Relaxed structures from a DFT study of interstitial H in amorphous In-Ga-Zn oxide (In:Ga:Zn = 1:4:1)

They can include metastable forms and reference structures, such as a clean host or a free molecule. Learned potentials proposed many of the starting structures, and made any amorphous part.

A periodic cell (Ga48HIn12O102Zn12, charge +1), relaxed in r2SCAN:
175
Lattice="12.8 0 0 0 12.8 0 0 0 12.8" pbc="T T T"
O 8.527 12.783 0.028
O 7.419 4.598 0.204
O 5.41 0.077 0.274
Zn 11.934 5.669 0.286
O 2.677 5.946 0.347
O 11.06 10.735 0.297
O 4.851 3.914 0.364
O 12.751 3.869 0.428
O 8.447 9.872 0.374
Ga 1.848 10.673 0.404
Ga 5.328 1.984 0.55
O 11.767 1.218 0.613
O 9.561 2.994 0.635
In 6.985 11.413 0.616
Zn 1.692 7.614 0.823
Ga 2.613 0.84 1.191
Zn 8.668 1.39 1.258
Zn 1.433 4.643 1.343
O 10.321 5.58 1.268
Ga 4.328 8.807 1.31
O 10.836 8.388 1.389
O 7.894 6.872 1.501
O 2.553 9.229 1.585
Ga 9.814 10.018 1.636
O 6.788 2.197 1.707
O 2.606 11.891 1.699
In 4.218 5.364 1.758
O 0.379 6.475 1.779
O 5.714 9.975 1.757
O 4.062 1.669 1.996
Ga 7.068 4.088 1.973
O 4.971 7.249 2
Ga 10.06 3.985 2.102
Ga 9.603 7.163 2.112
O 1.428 1.874 2.167
Ga 12.42 1.727 2.256
Zn 6.767 8.002 2.519
O 7.09 12.108 2.601
O 0.215 10.906 2.745
O 2.607 4.42 2.901
O 9.946 11.41 2.887
O 8.809 8.861 2.957
H 0.219 9.933 2.986
O 9.267 1.307 3.111
O 11.445 3.154 3.11
O 8.525 4.146 3.121
O 5.67 4.579 3.082
In 5.64 0.91 3.226
Ga 12.404 6.996 3.357
Ga 1.943 11.512 3.355
Ga 6.054 10.634 3.579
O 12.045 0.553 3.667
O 10.585 6.629 3.704
In 2.636 2.408 3.942
O 0.192 8.645 3.939
Ga 11.498 11.467 3.895
Ga 8.474 12.474 3.878
O 4.879 11.959 4.108
O 6.127 8.839 4.156
Ga 10.599 1.404 4.388
O 2.737 10.264 4.415
Zn 8.207 2.813 4.484
Zn 12.428 4.152 4.476
Zn 2.335 5.581 4.507
O 3.166 7.326 4.45
O 2.13 0.164 4.552
O 7.203 1.111 4.632
O 4.636 2.336 4.633
O 0.393 5.915 4.687
Ga 1.955 8.648 4.658
Ga 8.807 9.427 4.705
O 7.658 10.928 4.81
Ga 5.219 4.225 4.874
O 0.975 2.923 5.113
O 10.582 9.918 5.075
O 9.803 12.699 5.34
Ga 9.93 6.659 5.435
O 12.585 11.249 5.401
In 5.006 7.759 5.482
O 5.931 5.901 5.616
O 8.507 7.802 5.647
O 9.922 2.474 5.712
O 3.518 4.541 5.707
O 6.779 3.518 5.802
Ga 12.184 9.242 5.802
In 3.752 11.56 5.848
Ga 0.92 12.603 5.945
O 9.157 5.123 6.114
O 11.376 7.442 6.314
O 1.099 8.695 6.324
In 6.02 1.557 6.352
O 5.372 10.34 6.413
O 11.933 4.431 6.498
Ga 7.336 5.149 6.542
Ga 12.665 6.175 6.832
Ga 7.091 11.114 6.799
Zn 10.362 11.138 6.817
Ga 0.318 2.832 6.891
O 4.351 0.434 6.968
Ga 9.146 0.884 6.99
O 0.119 1 7.016
O 7.441 0.095 7.11
Ga 10.106 3.737 7.148
O 3.792 8.361 7.124
O 8.65 10.048 7.06
O 1.974 11.524 7.06
O 1.693 6.219 7.237
Ga 2.948 4.819 7.446
Ga 8.051 8.345 7.419
O 6.313 7.858 7.673
Ga 2.117 7.983 7.716
O 11.888 9.982 7.703
O 8.728 2.496 7.928
O 1.728 3.46 7.949
O 10.271 12.656 8.017
Ga 5.168 9.331 8.06
O 11.605 2.681 8.324
Ga 0.837 10.715 8.269
O 5.793 2.196 8.425
O 7.323 5.351 8.372
O 9.155 7.555 8.634
O 6.522 10.56 8.589
Ga 4.405 0.944 8.713
O 10.184 4.915 8.656
O 12.432 6.98 8.67
O 3.978 5.331 8.821
Zn 5.656 6.205 8.896
In 11.007 8.45 8.853
In 11.873 0.656 9.043
O 1.656 9.247 9.005
Ga 7.441 2.262 9.292
Ga 8.786 5.868 9.388
O 0.492 11.998 9.515
O 2.907 1.574 9.603
Ga 11.389 3.978 9.624
O 4.585 8.85 9.747
Ga 1.49 3.136 9.772
Ga 6.772 11.746 9.929
O 7.751 0.593 10.036
O 0.256 4.596 10.033
O 4.981 12.531 9.972
Ga 0.44 6.422 10.232
O 2.167 7.002 10.357
O 8.499 11.04 10.48
O 0.352 1.888 10.669
O 7.714 3.465 10.668
In 2.717 9.018 10.818
O 10.442 8.985 10.785
Zn 1.534 0.052 10.921
O 10.909 0.2 11.007
O 5.611 5.73 10.958
O 2.651 3.792 11.075
In 3.537 5.685 11.148
Ga 9.112 12.685 11.097
Ga 3.658 2.293 11.153
O 10.694 3.34 11.169
O 9.039 5.776 11.195
O 7.376 8.2 11.207
Ga 5.708 8.95 11.21
O 5.45 2.308 11.413
Ga 8.752 9.48 11.38
O 6 10.784 11.544
Ga 6.158 4.097 11.667
O 12.254 6.888 11.686
O 3.011 10.972 11.685
Ga 4.49 12.063 11.708
Ga 9.046 4.005 11.933
Ga 12.085 2.555 12.125
O 2.957 0.912 12.183
O 4.303 8.406 12.273
O 1.068 9.128 12.312
Zn 7.722 6.638 12.413
In 11.791 8.852 12.371
O 0.731 12.059 12.549
Ga 11.732 12.314 12.566

A periodic cell (Ga48HIn12O102Zn12, charge +1), relaxed in HSE06:
175
Lattice="12.8 0 0 0 12.8 0 0 0 12.8" pbc="T T T"
O 8.503 12.794 0.02
O 7.423 4.592 0.204
O 5.395 0.064 0.267
Zn 11.931 5.679 0.297
O 2.699 5.945 0.345
O 11.068 10.745 0.309
O 4.875 3.908 0.394
O 12.763 3.883 0.417
O 8.449 9.904 0.381
Ga 1.86 10.67 0.384
O 11.797 1.221 0.604
Ga 5.319 1.968 0.555
O 9.559 2.994 0.627
In 6.977 11.421 0.623
Zn 1.7 7.617 0.807
Ga 2.608 0.838 1.193
Zn 8.652 1.397 1.257
Zn 1.442 4.665 1.337
O 10.325 5.582 1.287
Ga 4.339 8.805 1.295
O 10.824 8.398 1.378
O 7.907 6.893 1.492
O 2.568 9.233 1.557
Ga 9.814 10.025 1.642
O 6.772 2.185 1.711
O 2.564 11.894 1.697
In 4.227 5.363 1.758
O 0.384 6.492 1.776
O 5.72 9.969 1.759
O 4.062 1.646 1.996
Ga 7.048 4.07 1.964
O 4.969 7.246 1.985
Ga 10.049 3.983 2.095
Ga 9.607 7.172 2.114
O 1.426 1.865 2.181
Ga 12.418 1.724 2.259
Zn 6.764 8.007 2.514
O 7.073 12.11 2.605
O 0.2 10.902 2.795
O 2.619 4.419 2.894
O 9.939 11.4 2.908
O 8.812 8.861 2.963
H 0.207 9.932 3.03
O 9.246 1.297 3.112
O 11.437 3.151 3.099
O 8.511 4.125 3.103
O 5.67 4.585 3.087
In 5.625 0.904 3.238
Ga 12.411 6.99 3.361
Ga 1.931 11.519 3.359
Ga 6.047 10.629 3.581
O 12.024 0.556 3.663
O 10.59 6.644 3.704
In 2.628 2.412 3.939
Ga 11.486 11.47 3.919
Ga 8.459 12.468 3.877
O 0.195 8.637 3.95
O 4.872 11.954 4.109
O 6.105 8.837 4.159
Ga 10.577 1.398 4.379
O 2.729 10.276 4.416
Zn 8.197 2.808 4.481
Zn 12.427 4.136 4.48
Zn 2.333 5.583 4.497
O 3.158 7.334 4.455
O 2.114 0.163 4.557
O 7.181 1.112 4.631
O 4.616 2.344 4.628
O 0.393 5.895 4.665
Ga 1.957 8.66 4.655
Ga 8.815 9.431 4.707
O 7.651 10.92 4.803
Ga 5.214 4.225 4.874
O 0.985 2.924 5.118
O 10.59 9.907 5.079
O 9.787 12.702 5.334
Ga 9.938 6.661 5.431
O 12.545 11.273 5.447
In 5 7.739 5.467
O 5.938 5.9 5.615
O 9.921 2.474 5.704
O 3.523 4.564 5.713
O 8.526 7.808 5.653
O 6.768 3.517 5.802
Ga 12.182 9.225 5.812
In 3.753 11.566 5.848
Ga 0.92 12.601 5.957
O 9.163 5.125 6.11
O 11.395 7.425 6.303
O 1.111 8.724 6.322
In 6.019 1.557 6.353
O 5.365 10.366 6.431
O 11.943 4.424 6.511
Ga 7.342 5.146 6.532
Ga 7.093 11.116 6.798
Zn 10.381 11.132 6.817
Ga 0.332 2.832 6.895
Ga 12.651 6.164 6.872
O 4.355 0.441 6.963
Ga 9.146 0.876 6.987
O 0.147 1.009 7.032
O 8.65 10.053 7.046
O 7.441 0.097 7.095
Ga 10.108 3.727 7.144
O 3.817 8.344 7.114
O 1.979 11.518 7.056
O 1.678 6.236 7.244
Ga 2.939 4.837 7.443
Ga 8.065 8.352 7.418
O 6.335 7.862 7.681
Ga 2.135 7.998 7.691
O 11.892 9.957 7.721
O 8.733 2.486 7.922
O 1.728 3.476 7.955
O 10.286 12.661 8
Ga 5.187 9.326 8.053
O 11.608 2.671 8.327
Ga 0.843 10.706 8.264
O 5.803 2.185 8.421
O 7.337 5.357 8.359
O 9.175 7.56 8.629
O 6.541 10.558 8.587
Ga 4.411 0.942 8.71
O 10.186 4.897 8.652
O 12.408 6.976 8.692
O 3.962 5.359 8.811
Zn 5.663 6.179 8.896
In 11.01 8.458 8.891
In 11.873 0.653 9.034
O 1.676 9.242 8.995
Ga 7.448 2.251 9.287
Ga 8.801 5.871 9.37
O 0.49 12.002 9.492
O 2.918 1.574 9.598
Ga 11.39 3.965 9.623
O 4.589 8.876 9.741
Ga 1.487 3.147 9.774
Ga 6.784 11.742 9.923
O 7.763 0.583 10.023
O 0.25 4.602 10.031
O 4.993 12.531 9.964
Ga 0.433 6.426 10.247
O 2.157 7.004 10.395
O 8.507 11.041 10.486
O 0.354 1.9 10.665
O 7.701 3.437 10.677
In 2.726 9.016 10.81
O 10.443 8.994 10.807
Zn 1.524 0.059 10.91
O 10.906 0.194 11.003
O 5.589 5.698 10.955
O 2.66 3.793 11.063
In 3.529 5.682 11.142
Ga 9.11 12.683 11.103
Ga 3.647 2.284 11.153
O 10.7 3.342 11.172
O 9.027 5.755 11.176
O 7.38 8.212 11.222
Ga 5.715 8.96 11.199
O 5.429 2.309 11.434
Ga 8.751 9.492 11.397
O 6.013 10.789 11.54
Ga 6.154 4.086 11.681
O 12.247 6.903 11.693
O 3.023 10.967 11.675
Ga 4.503 12.049 11.691
Ga 9.038 3.99 11.92
Ga 12.096 2.567 12.127
O 2.938 0.924 12.189
O 4.315 8.419 12.259
O 1.068 9.131 12.3
Zn 7.741 6.632 12.411
In 11.796 8.865 12.383
O 0.728 12.036 12.519
Ga 11.739 12.316 12.557

A periodic cell (Ga48HIn12O102Zn12, charge -1), relaxed in r2SCAN:
175
Lattice="12.8 0 0 0 12.8 0 0 0 12.8" pbc="T T T"
Ga 11.586 12.417 0.067
O 0.183 4.156 0.174
O 7.506 4.524 0.196
O 5.356 0.083 0.313
Zn 11.947 5.787 0.29
O 11.045 10.624 0.3
O 4.922 3.931 0.38
O 2.763 6.016 0.358
O 8.415 9.913 0.398
O 12.227 1.448 0.539
Ga 5.42 1.982 0.571
O 9.645 2.881 0.632
Ga 1.591 10.699 0.636
In 6.94 11.446 0.661
Zn 1.734 7.643 0.892
Ga 2.704 0.884 1.223
O 10.292 5.53 1.172
O 10.778 8.273 1.321
H 10.546 12.791 1.264
Zn 9.15 1.122 1.371
Zn 1.502 4.709 1.377
Ga 4.319 8.867 1.369
O 7.863 6.848 1.459
Ga 9.825 9.926 1.631
O 2.836 11.905 1.593
In 4.305 5.406 1.75
O 2.554 9.239 1.702
O 6.842 2.157 1.764
O 0.388 6.508 1.802
O 5.714 10.021 1.812
O 4.145 1.72 2.029
Ga 7.141 4.015 1.976
Ga 10.135 3.941 2.054
Ga 9.577 7.068 2.078
O 4.989 7.308 2.054
O 1.549 1.921 2.227
Ga 12.521 1.806 2.285
O 0.546 11.052 2.377
Zn 6.792 8.029 2.513
O 7.207 12.061 2.686
O 11.68 3.358 2.897
O 2.694 4.487 2.892
O 8.775 8.788 2.957
O 10.092 11.145 3.049
O 8.615 4.1 3.09
O 5.757 4.611 3.069
In 5.739 0.927 3.237
Ga 2.15 11.49 3.249
O 9.486 1.174 3.321
Ga 12.383 7.003 3.373
Ga 11.864 11.434 3.382
O 12.123 0.542 3.585
Ga 6.102 10.657 3.632
O 10.558 6.604 3.692
In 2.728 2.466 3.935
O 0.106 8.653 3.959
Ga 8.544 12.478 4.044
O 6.154 8.86 4.182
O 4.941 11.999 4.154
Zn 8.456 2.697 4.428
O 3.103 7.362 4.427
O 2.814 10.265 4.429
O 2.216 0.146 4.494
Zn 12.377 4.139 4.495
Zn 2.321 5.587 4.514
O 4.712 2.354 4.647
Ga 1.89 8.705 4.581
O 7.278 1.106 4.686
O 0.375 5.914 4.703
Ga 8.812 9.398 4.682
Ga 10.921 1.15 4.874
Ga 5.293 4.256 4.851
O 7.699 10.909 4.921
O 1.088 3.053 5.085
O 12.581 11.137 5.086
Ga 9.925 6.71 5.443
In 4.937 7.791 5.432
O 10.43 9.761 5.431
O 10.201 2.737 5.453
O 5.943 5.956 5.608
O 3.578 4.572 5.674
O 8.452 7.795 5.682
Ga 12.17 9.261 5.726
Ga 0.8 12.567 5.673
O 9.736 12.718 5.661
O 6.844 3.547 5.764
In 3.718 11.63 5.861
O 9.166 5.169 6.12
O 12.449 1.066 6.26
In 6.056 1.603 6.337
O 11.395 7.4 6.325
O 1.11 8.752 6.304
O 5.28 10.279 6.431
Ga 7.347 5.179 6.513
O 11.985 4.411 6.563
Ga 0.301 2.784 6.802
Ga 12.7 6.159 6.794
Ga 6.983 11.033 6.887
Zn 10.273 11.026 6.947
O 4.382 0.463 6.989
Ga 10.107 3.73 7.021
O 1.817 11.683 6.963
O 7.303 0.017 7.203
O 1.719 6.207 7.215
O 3.796 8.241 7.166
Ga 9.031 0.642 7.317
Ga 2.962 4.792 7.407
O 8.525 10.047 7.352
Ga 8.047 8.293 7.473
Ga 2.075 7.997 7.709
O 11.929 10.008 7.71
O 8.782 2.414 7.836
O 1.769 3.357 7.84
O 6.322 7.824 7.813
Ga 5.102 9.253 8.116
Ga 0.825 10.769 8.233
O 11.771 2.501 8.318
O 10.263 12.504 8.274
O 5.838 2.254 8.4
O 7.335 5.28 8.36
O 10.185 4.75 8.624
O 12.513 7.039 8.637
O 9.22 7.434 8.585
Ga 4.468 0.99 8.726
O 6.305 10.599 8.662
O 3.981 5.276 8.809
In 11.02 8.438 8.816
Zn 5.663 6.17 8.892
O 1.729 9.341 8.97
In 11.782 0.625 9.346
Ga 7.471 2.305 9.268
Ga 8.824 5.766 9.362
Ga 11.476 3.878 9.537
O 0.536 12.082 9.467
O 2.999 1.668 9.58
Ga 1.582 3.1 9.688
O 4.532 8.776 9.812
O 7.793 0.602 9.926
O 0.326 4.592 9.866
Ga 6.707 11.77 9.974
O 4.989 12.635 10.058
Ga 0.457 6.402 10.203
O 2.164 7.041 10.367
O 8.41 11.068 10.535
O 0.423 1.909 10.622
O 7.782 3.465 10.644
O 10.397 9.015 10.728
In 2.668 9.081 10.879
O 5.632 5.716 10.958
Zn 1.518 12.696 11.047
O 10.805 3.361 11.149
O 2.671 3.816 11.054
In 3.541 5.71 11.136
O 10.822 0.218 11.192
Ga 3.683 2.316 11.186
O 9.069 5.735 11.171
O 7.36 8.218 11.232
Ga 5.681 8.959 11.244
Ga 9.031 12.713 11.153
O 5.489 2.322 11.431
Ga 8.734 9.503 11.405
O 12.199 6.914 11.584
O 5.923 10.796 11.587
O 2.874 11.071 11.634
Ga 6.209 4.094 11.677
Ga 4.41 12.065 11.759
Ga 9.133 3.95 11.949
Ga 12.321 2.731 12.079
O 2.923 0.961 12.193
O 4.276 8.491 12.339
In 11.777 8.85 12.318
Zn 7.762 6.609 12.368
O 1.067 9.106 12.404
O 0.555 11.977 12.548
O 8.267 0.138 12.785

A periodic cell (Ga48HIn12O102Zn12, charge -1), relaxed in HSE06:
175
Lattice="12.8 0 0 0 12.8 0 0 0 12.8" pbc="T T T"
Ga 11.594 12.413 0.059
O 0.179 4.153 0.177
O 7.507 4.523 0.197
O 5.349 0.074 0.302
Zn 11.946 5.786 0.296
O 11.057 10.621 0.296
O 4.945 3.931 0.415
O 2.783 6.013 0.354
O 8.419 9.94 0.402
O 12.214 1.453 0.532
Ga 5.402 1.97 0.578
O 9.638 2.886 0.627
Ga 1.554 10.678 0.688
In 6.936 11.455 0.671
Zn 1.739 7.638 0.875
Ga 2.693 0.864 1.212
O 10.298 5.537 1.191
O 10.767 8.281 1.311
H 10.573 12.773 1.284
Zn 9.17 1.118 1.365
Zn 1.51 4.731 1.359
Ga 4.321 8.872 1.363
O 7.874 6.866 1.453
Ga 9.829 9.931 1.627
O 2.822 11.891 1.594
O 2.557 9.226 1.702
O 6.813 2.15 1.775
In 4.311 5.409 1.752
O 0.39 6.518 1.802
O 5.717 10.02 1.815
O 4.131 1.692 2.026
Ga 10.126 3.943 2.048
Ga 7.12 4.002 1.969
O 4.988 7.31 2.034
Ga 9.579 7.079 2.082
O 1.542 1.894 2.229
Ga 12.513 1.801 2.277
O 0.552 11.037 2.406
Zn 6.79 8.039 2.51
O 7.186 12.068 2.692
O 11.666 3.345 2.895
O 2.7 4.484 2.882
O 8.773 8.79 2.962
O 10.101 11.129 3.05
O 8.601 4.081 3.073
O 5.755 4.622 3.076
In 5.722 0.928 3.246
O 9.474 1.158 3.327
Ga 2.158 11.501 3.262
Ga 12.389 6.996 3.379
Ga 11.862 11.435 3.393
O 12.106 0.541 3.577
Ga 6.093 10.659 3.635
O 10.561 6.619 3.692
In 2.721 2.465 3.915
O 0.112 8.642 3.968
Ga 8.519 12.485 4.054
O 6.124 8.865 4.186
O 4.931 12.001 4.154
Zn 8.458 2.687 4.416
O 3.094 7.367 4.43
O 2.813 10.276 4.438
O 2.209 0.144 4.501
Zn 12.393 4.126 4.487
Zn 2.32 5.585 4.504
O 4.693 2.365 4.64
Ga 1.892 8.718 4.576
O 7.257 1.113 4.686
O 0.375 5.9 4.692
Ga 8.825 9.41 4.678
Ga 10.915 1.144 4.872
Ga 5.286 4.258 4.852
O 7.696 10.907 4.912
O 1.107 3.055 5.087
O 12.574 11.14 5.095
Ga 9.929 6.717 5.439
In 4.928 7.769 5.413
O 10.438 9.755 5.438
O 10.193 2.727 5.457
O 5.951 5.961 5.606
O 3.585 4.602 5.684
O 8.465 7.807 5.682
Ga 12.172 9.25 5.726
Ga 0.799 12.562 5.679
O 9.727 12.722 5.661
O 6.826 3.549 5.772
In 3.72 11.641 5.866
O 9.166 5.176 6.116
O 12.457 1.076 6.239
In 6.055 1.608 6.338
O 11.411 7.391 6.308
O 1.12 8.776 6.3
Ga 7.348 5.177 6.509
O 5.277 10.315 6.455
O 11.988 4.404 6.565
Ga 0.306 2.784 6.799
Ga 12.689 6.151 6.817
Ga 6.985 11.043 6.893
Zn 10.281 11.025 6.95
O 4.387 0.474 6.983
Ga 10.103 3.733 7.011
O 1.817 11.684 6.968
O 3.822 8.241 7.149
O 7.311 0.026 7.195
O 1.704 6.227 7.228
Ga 9.039 0.643 7.319
O 8.524 10.053 7.336
Ga 2.951 4.808 7.406
Ga 8.057 8.301 7.468
Ga 2.099 8.015 7.679
O 11.929 9.992 7.727
O 8.789 2.411 7.841
O 1.762 3.374 7.842
O 6.342 7.83 7.83
Ga 5.122 9.253 8.111
Ga 0.827 10.758 8.232
O 11.79 2.486 8.323
O 10.284 12.518 8.263
O 5.852 2.248 8.396
O 7.348 5.291 8.352
O 10.189 4.733 8.619
O 9.236 7.444 8.576
Ga 4.476 0.995 8.721
O 12.473 7.02 8.653
O 6.328 10.595 8.668
O 3.967 5.301 8.803
In 11.023 8.446 8.843
Zn 5.67 6.156 8.898
O 1.733 9.328 8.962
Ga 7.479 2.294 9.267
Ga 8.842 5.773 9.343
In 11.791 0.622 9.356
Ga 11.48 3.862 9.532
O 0.527 12.07 9.465
O 3.008 1.678 9.564
Ga 1.574 3.102 9.685
O 4.532 8.799 9.806
O 7.808 0.596 9.928
O 0.319 4.596 9.87
Ga 6.723 11.77 9.97
O 5.011 12.645 10.045
Ga 0.45 6.404 10.208
O 2.151 7.045 10.407
O 8.422 11.066 10.535
O 0.415 1.922 10.616
O 7.762 3.438 10.658
O 10.393 9.009 10.744
In 2.671 9.089 10.875
O 2.672 3.813 11.045
O 5.605 5.69 10.96
Zn 1.535 12.626 11.049
O 10.802 3.36 11.144
In 3.527 5.7 11.123
O 10.824 0.206 11.19
Ga 3.664 2.304 11.18
O 9.054 5.716 11.152
Ga 5.681 8.976 11.235
Ga 9.035 12.704 11.161
O 7.355 8.229 11.251
Ga 8.73 9.51 11.416
O 5.459 2.329 11.455
O 12.207 6.924 11.596
O 5.941 10.806 11.581
O 2.891 11.085 11.569
Ga 6.2 4.088 11.694
Ga 4.427 12.061 11.734
Ga 9.119 3.935 11.934
Ga 12.32 2.734 12.074
O 2.913 0.961 12.19
O 4.275 8.529 12.332
In 11.775 8.849 12.324
Zn 7.776 6.605 12.368
O 1.064 9.121 12.406
O 0.569 11.977 12.579
O 8.276 0.125 12.791

A periodic cell (Ga48HIn12O102Zn12, charge +1), relaxed in r2SCAN:
175
Lattice="12.8 0 0 0 12.8 0 0 0 12.8" pbc="T T T"
O 8.559 12.768 0.02
O 7.465 4.613 0.193
O 11.114 10.719 0.212
O 5.481 0.111 0.262
Zn 11.966 5.668 0.263
O 8.469 9.891 0.331
O 4.928 3.946 0.4
O 12.799 3.875 0.374
O 2.697 5.954 0.374
Ga 5.351 2.004 0.526
O 11.765 1.227 0.6
O 9.557 2.957 0.611
Ga 1.729 10.697 0.623
In 7.002 11.426 0.629
Zn 1.703 7.624 0.881
Ga 2.653 0.829 1.155
O 10.319 5.559 1.201
Zn 8.651 1.385 1.268
Zn 1.447 4.642 1.348
O 10.835 8.327 1.276
Ga 4.346 8.816 1.322
O 7.914 6.914 1.481
Ga 9.879 9.935 1.529
O 2.986 11.887 1.595
O 6.813 2.187 1.703
O 2.589 9.203 1.662
In 4.233 5.386 1.778
O 0.371 6.464 1.784
O 5.745 9.99 1.757
Ga 7.068 4.077 1.95
O 4.082 1.723 1.969
Ga 10.093 3.97 2.048
O 5.002 7.267 2.034
O 1.467 1.842 2.14
Ga 9.629 7.128 2.064
Ga 12.456 1.756 2.224
O 0.693 11.114 2.402
Zn 6.796 8.046 2.491
H 10.078 12.241 2.596
O 7.111 12.12 2.662
O 10.385 11.298 2.781
O 2.621 4.422 2.908
O 8.873 8.951 2.921
O 9.431 0.861 3.017
O 11.503 3.19 2.989
O 8.552 4.087 3.064
O 5.7 4.592 3.09
In 5.623 0.968 3.209
Ga 2.308 11.524 3.269
Ga 12.392 6.995 3.361
Ga 12.102 11.46 3.499
Ga 6.063 10.661 3.569
O 12.108 0.589 3.666
O 10.552 6.638 3.681
In 2.633 2.415 3.93
O 0.096 8.671 3.922
O 6.182 8.874 4.141
O 4.914 12.005 4.142
Ga 8.263 12.618 4.147
O 3.081 7.35 4.38
O 2.887 10.231 4.418
O 2.235 0.161 4.534
Ga 10.596 1.286 4.451
Zn 12.337 4.102 4.498
Zn 2.288 5.585 4.513
Ga 1.884 8.714 4.541
O 7.224 1.317 4.61
O 4.64 2.364 4.638
Zn 8.269 3.073 4.664
O 0.343 5.882 4.681
Ga 8.81 9.436 4.688
Ga 5.203 4.288 4.873
O 7.666 10.951 4.871
O 0.965 2.918 5.09
O 12.697 11.168 5.198
O 10.489 9.908 5.262
O 10.097 2.746 5.419
Ga 9.905 6.683 5.427
In 4.913 7.829 5.367
O 9.666 0.034 5.523
O 5.897 5.995 5.591
O 8.474 7.827 5.648
O 3.511 4.569 5.703
Ga 12.165 9.247 5.725
O 6.737 3.613 5.849
In 3.778 11.555 5.896
Ga 0.943 12.565 5.853
O 9.102 5.148 6.095
In 5.982 1.632 6.344
O 11.365 7.424 6.305
O 1.103 8.717 6.263
O 5.351 10.245 6.399
O 11.953 4.418 6.53
Ga 7.281 5.269 6.564
Ga 12.667 6.163 6.799
O 0.081 0.935 6.923
Ga 0.329 2.783 6.868
Ga 7.009 11.059 6.877
Zn 10.316 11.077 6.851
O 4.367 0.439 6.984
O 1.965 11.518 7.025
O 7.308 0.061 7.093
Ga 10.128 3.715 7.071
O 3.811 8.274 7.122
Ga 9.037 0.712 7.223
O 1.692 6.216 7.209
O 8.565 10.065 7.228
Ga 8.048 8.329 7.445
Ga 2.943 4.822 7.451
Ga 2.1 7.992 7.653
O 11.93 9.995 7.67
O 8.728 2.448 7.813
O 6.342 7.834 7.804
O 1.737 3.429 7.921
Ga 5.133 9.258 8.09
O 10.26 12.533 8.142
Ga 0.853 10.693 8.246
O 11.608 2.611 8.286
O 5.804 2.226 8.419
O 7.302 5.325 8.396
O 10.154 4.824 8.628
O 12.449 6.975 8.638
O 9.199 7.492 8.582
O 6.347 10.619 8.633
Ga 4.434 0.949 8.726
O 3.969 5.312 8.84
In 11.023 8.442 8.78
Zn 5.639 6.23 8.937
In 11.92 0.618 9.047
O 1.686 9.234 8.981
Ga 7.447 2.306 9.277
Ga 8.799 5.832 9.368
O 0.534 11.966 9.517
O 2.93 1.596 9.574
Ga 11.404 3.926 9.578
Ga 1.509 3.114 9.755
O 4.546 8.795 9.778
O 7.802 0.614 9.965
O 0.265 4.578 9.971
Ga 6.731 11.772 9.971
O 4.999 12.616 10.052
Ga 0.448 6.4 10.194
O 2.148 7.017 10.415
O 8.455 11.057 10.465
O 0.357 1.876 10.634
O 7.743 3.496 10.64
O 10.438 9.004 10.711
In 2.686 9.049 10.862
Zn 1.65 12.686 10.931
O 10.926 0.189 10.992
O 5.606 5.759 10.977
Ga 3.685 2.304 11.119
O 2.652 3.788 11.081
Ga 9.127 12.683 11.075
O 10.718 3.34 11.153
In 3.525 5.692 11.157
O 9.064 5.784 11.176
O 7.371 8.211 11.192
Ga 5.693 8.953 11.215
Ga 8.751 9.484 11.329
O 5.475 2.364 11.401
O 12.242 6.868 11.634
O 5.972 10.785 11.574
Ga 6.184 4.136 11.667
O 2.947 11.022 11.654
Ga 4.46 12.068 11.771
Ga 9.081 4.013 11.921
Ga 12.121 2.548 12.095
O 3.03 0.916 12.155
O 4.3 8.43 12.3
In 11.816 8.831 12.274
Zn 7.748 6.65 12.388
O 1.074 9.153 12.393
Ga 11.781 12.329 12.534
O 0.787 12.146 12.61
